Relaxed crystal structures

SrFeN2 (P-1), relaxed in r2SCAN:
{"group": "P-1", "cell": {"a": 5.58, "b": 6.157, "c": 7.305, "alpha": 91.65, "beta": 90.92, "gamma": 113.63}, "sites": [["Sr", "2i", 0.1738, 0.3403, 0.4412], ["Sr", "2i", 0.3236, 0.6635, 0.9222], ["Fe", "2i", 0.0629, 0.1278, 0.8668], ["Fe", "2i", 0.4394, 0.8879, 0.3557], ["N", "2i", 0.0867, 0.1961, 0.1051], ["N", "2i", 0.096, 0.7209, 0.2527], ["N", "2i", 0.3739, 0.2508, 0.7774], ["N", "2i", 0.4093, 0.7813, 0.5951]]}

Ba2VCl6 (P21/c), relaxed in r2SCAN:
{"group": "P2_1/c", "cell": {"a": 6.605, "b": 7.889, "c": 11.523, "beta": 123.25}, "sites": [["Ba", "4e", 0.2843, 0.1018, 0.7424], ["V", "2a", 0, 0, 0], ["Cl", "4e", 0.163, 0.0202, 0.2506], ["Cl", "4e", 0.2054, 0.7155, 0.0476], ["Cl", "4e", 0.3584, 0.1622, 0.0431]]}
